Relaxed structures: P21/m HfSe3(10-1) on I-42d CuGaS2(110)

2 cells of HfSe3(10-1) on 2 of CuGaS2(110), with [010] along [1-10]; the film is strained by +1.7% and +0.8% in the plane and −0.5% along its normal. The learned potential PET-MAD placed the film on the substrate, for up to three pairs of terminations. DFT then relaxed up to 6 Å on each side of the interface, with the rest of the substrate held and the rest of the film rigid, and the same atoms of each slab alone.

The interface (24 Cu, 24 Ga, 20 Hf, 48 S and 60 Se atoms), relaxed in r2SCAN+rVV10:
176
Lattice="4.3727 6.0972 0 -8.5019 6.0972 0 0 0 60.48" pbc="T T F"
S -3.189 2.337 7.439
S -5.254 8.434 7.439
S -7.486 5.406 7.764
S -1.048 5.406 7.764
Cu -1.369 3.237 8.293
Ga -5.573 6.471 8.284
Ga 0.864 6.471 8.284
Cu -3.434 9.334 8.293
Cu -6.149 8.968 9.461
Cu 0.289 8.968 9.461
S -4.242 5.25 9.639
S 2.195 5.25 9.639
Ga -2.126 6.092 9.636
Ga 4.312 6.092 9.636
S 0.088 2.283 9.672
S -1.976 8.38 9.672
S -3.174 2.287 11.505
Ga -1.013 3.061 11.515
S -7.455 5.346 11.523
S -1.018 5.346 11.523
Cu -5.294 6.093 11.501
Cu 1.143 6.093 11.501
S -5.239 8.384 11.505
Ga -3.078 9.158 11.515
Cu 0 0 13.391
S 0.029 2.285 13.393
Ga -4.251 3.049 13.391
Ga 2.186 3.049 13.391
S -4.22 5.337 13.39
S 2.218 5.337 13.39
Cu -2.065 6.097 13.391
S -2.035 8.382 13.393
S -3.187 2.288 15.269
Cu -1.032 3.049 15.267
S -1.003 5.334 15.266
Ga -5.283 6.097 15.267
Ga 1.154 6.097 15.267
S -5.252 8.385 15.269
Cu -3.097 9.146 15.267
S -3.067 11.431 15.266
Ga 0 0 17.143
S 0.031 2.288 17.141
Cu -4.251 3.049 17.143
Cu 2.186 3.049 17.143
S -4.221 5.334 17.145
S 2.216 5.334 17.145
Ga -2.065 6.097 17.143
S -2.033 8.385 17.141
Ga -1.032 3.049 19.019
S -7.438 5.337 19.021
S -1.001 5.337 19.021
Cu -5.283 6.097 19.019
Cu 1.154 6.097 19.019
S -5.254 8.382 19.017
S 1.183 8.382 19.017
Ga -3.097 9.146 19.019
Cu 0 0 20.895
S 0.029 2.285 20.896
Ga -4.251 3.049 20.895
Ga 2.186 3.049 20.895
S -4.22 5.337 20.893
S 2.218 5.337 20.893
Cu -2.065 6.097 20.895
S -2.035 8.382 20.896
S -3.187 2.288 22.772
Cu -1.032 3.049 22.77
S -1.003 5.334 22.769
Ga -5.283 6.097 22.77
Ga 1.154 6.097 22.77
S -5.252 8.385 22.772
Cu -3.097 9.146 22.77
S -3.067 11.431 22.769
Ga -0.005 0.014 24.644
S 0.011 2.301 24.638
Cu 2.166 3.057 24.643
S -4.195 5.311 24.641
Ga -2.044 6.084 24.648
S -2.017 8.368 24.633
S 2.208 5.343 24.657
Cu 0.139 9.115 24.692
S -0.984 5.34 26.549
S -5.28 8.304 26.48
Ga -3.191 9.133 26.451
S -3.023 11.397 26.464
Ga -0.975 3.039 26.582
Cu -5.218 5.995 26.581
Cu 1.185 6.047 26.596
S 1.211 8.357 26.573
Ga -4.544 3.426 27.886
Cu -2.38 6.295 28.003
S 0.143 2.168 28.325
S 2.308 5.297 28.38
S -2.121 8.495 28.396
Ga -6.269 9.187 28.375
Cu -4.068 12.09 28.352
S -4.338 5.484 28.606
Se -5.46 8.5 30.595
Se -3.243 11.542 30.584
Se -0.64 2.738 31.005
Se 1.571 5.766 30.957
Se -2.445 6.378 30.961
Se -0.221 9.35 31.07
Hf -5.104 5.905 31.463
Hf -2.915 9.045 31.506
Hf 1.37 3.617 32.705
Hf 3.575 6.631 32.689
Se -3.173 6.88 33.163
Se -0.997 9.932 33.225
Se -1.228 3.15 33.271
Se 0.971 6.214 33.278
Se -6.718 7.109 33.465
Se -4.542 10.148 33.48
Se 1.272 3.674 35.591
Se 3.458 6.722 35.591
Se -2.336 3.914 35.909
Se -0.149 6.962 35.909
Se -4.216 7.587 35.901
Se -2.029 10.635 35.901
Hf -6.843 7.196 36.377
Hf -4.657 10.245 36.377
Hf -0.378 4.842 37.636
Hf 1.808 7.891 37.636
Se -3.008 4.459 38.11
Se -7.07 5.072 38.101
Se -0.821 7.507 38.11
Se -4.884 8.12 38.101
Se 0.011 2.269 38.42
Se 2.197 5.318 38.42
Se -0.519 4.958 40.488
Se 1.667 8.007 40.488
Se -4.126 5.198 40.805
Se -1.94 8.247 40.805
Se -6.006 8.871 40.797
Se -3.82 11.919 40.797
Hf -0.132 2.383 41.273
Hf 2.054 5.432 41.273
Hf -2.169 6.126 42.532
Hf 0.018 9.175 42.532
Se -0.359 0.259 42.998
Se 1.828 3.307 42.998
Se -4.798 5.743 43.006
Se -2.612 8.791 43.006
Se -1.78 3.554 43.317
Se 0.407 6.602 43.317
Se -2.31 6.242 45.384
Se -0.123 9.291 45.384
Se 0.705 4.058 45.694
Se -5.917 6.482 45.702
Se 2.891 7.106 45.694
Se -3.731 9.531 45.702
Hf -1.922 3.667 46.17
Hf 0.264 6.716 46.17
Hf -3.959 7.41 47.429
Hf -1.773 10.459 47.429
Se -2.149 1.543 47.894
Se 0.037 4.591 47.894
Se -6.589 7.027 47.903
Se -4.402 10.075 47.903
Se -3.57 4.838 48.213
Se -1.384 7.886 48.213
Se -4.106 7.526 50.225
Se -1.92 10.575 50.225
Se 0.724 1.749 50.678
Se 2.91 4.798 50.678
Se -1.098 5.362 50.739
Se 1.088 8.41 50.739
Hf -3.768 4.977 51.124
Hf -1.582 8.025 51.124
Hf -5.617 8.611 52.2
Hf -3.431 11.66 52.2
Se -1.903 5.954 52.869
Se 0.283 9.003 52.869
Se 0.258 2.092 52.971
Se 2.444 5.141 52.971
Se -5.392 6.142 53.162
Se -3.205 9.19 53.162

The strained slab of P21/m HfSe3(10-1) alone (20 Hf and 60 Se atoms), relaxed in r2SCAN+rVV10:
80
Lattice="4.3727 6.0972 0 -8.5019 6.0972 0 0 0 35.84" pbc="T T F"
Se -5.344 8.413 6.654
Se -3.158 11.462 6.654
Se -2.501 6.369 6.822
Se -0.314 9.417 6.822
Se -0.304 2.486 6.966
Se 1.882 5.535 6.966
Hf -5.118 5.941 7.623
Hf -2.932 8.99 7.623
Hf 1.552 3.467 8.708
Hf 3.738 6.516 8.708
Se -1.128 3.086 9.09
Se 1.058 6.135 9.09
Se -2.944 6.696 9.124
Se -0.757 9.745 9.124
Se -6.617 7.016 9.604
Se -4.431 10.065 9.604
Se 1.354 3.605 11.613
Se 3.541 6.654 11.613
Se -2.253 3.845 11.93
Se -0.067 6.894 11.93
Se -4.133 7.518 11.922
Se -1.947 10.567 11.922
Hf -6.761 7.128 12.398
Hf -4.574 10.176 12.398
Hf -0.295 4.773 13.658
Hf 1.891 7.822 13.658
Se -2.925 4.39 14.131
Se -0.739 7.439 14.131
Se -4.801 8.052 14.123
Se -2.615 11.1 14.123
Se 0.093 2.201 14.442
Se 2.28 5.249 14.442
Se -0.436 4.889 16.509
Se 1.75 7.938 16.509
Se -4.044 5.129 16.827
Se -1.857 8.178 16.827
Se -5.924 8.802 16.819
Se -3.737 11.851 16.819
Hf -0.049 2.315 17.295
Hf 2.137 5.363 17.295
Hf -2.086 6.057 18.554
Hf 0.1 9.106 18.554
Se 1.91 3.239 19.019
Se -4.715 5.674 19.028
Se 4.096 6.287 19.019
Se -2.529 8.723 19.028
Se -1.697 3.485 19.338
Se 0.489 6.534 19.338
Se -2.227 6.173 21.406
Se -0.041 9.222 21.406
Se 0.788 3.989 21.715
Se -5.834 6.413 21.723
Se 2.974 7.038 21.715
Se -3.648 9.462 21.723
Hf -1.84 3.599 22.191
Hf 0.347 6.647 22.191
Hf -3.877 7.341 23.45
Hf -1.69 10.39 23.45
Se 0.12 4.523 23.916
Se -6.506 6.958 23.924
Se 2.306 7.571 23.916
Se -4.32 10.007 23.924
Se -3.488 4.769 24.234
Se -1.301 7.818 24.234
Se -4.024 7.458 26.247
Se -1.837 10.506 26.247
Se 0.806 1.68 26.7
Se 2.993 4.729 26.7
Se -1.016 5.293 26.761
Se 1.171 8.342 26.761
Hf -3.686 4.908 27.146
Hf -1.499 7.957 27.146
Hf -5.535 8.543 28.221
Hf -3.348 11.591 28.221
Se -1.82 5.885 28.89
Se 0.366 8.934 28.89
Se 0.341 2.023 28.992
Se 2.527 5.072 28.992
Se -5.309 6.073 29.184
Se -3.123 9.122 29.184
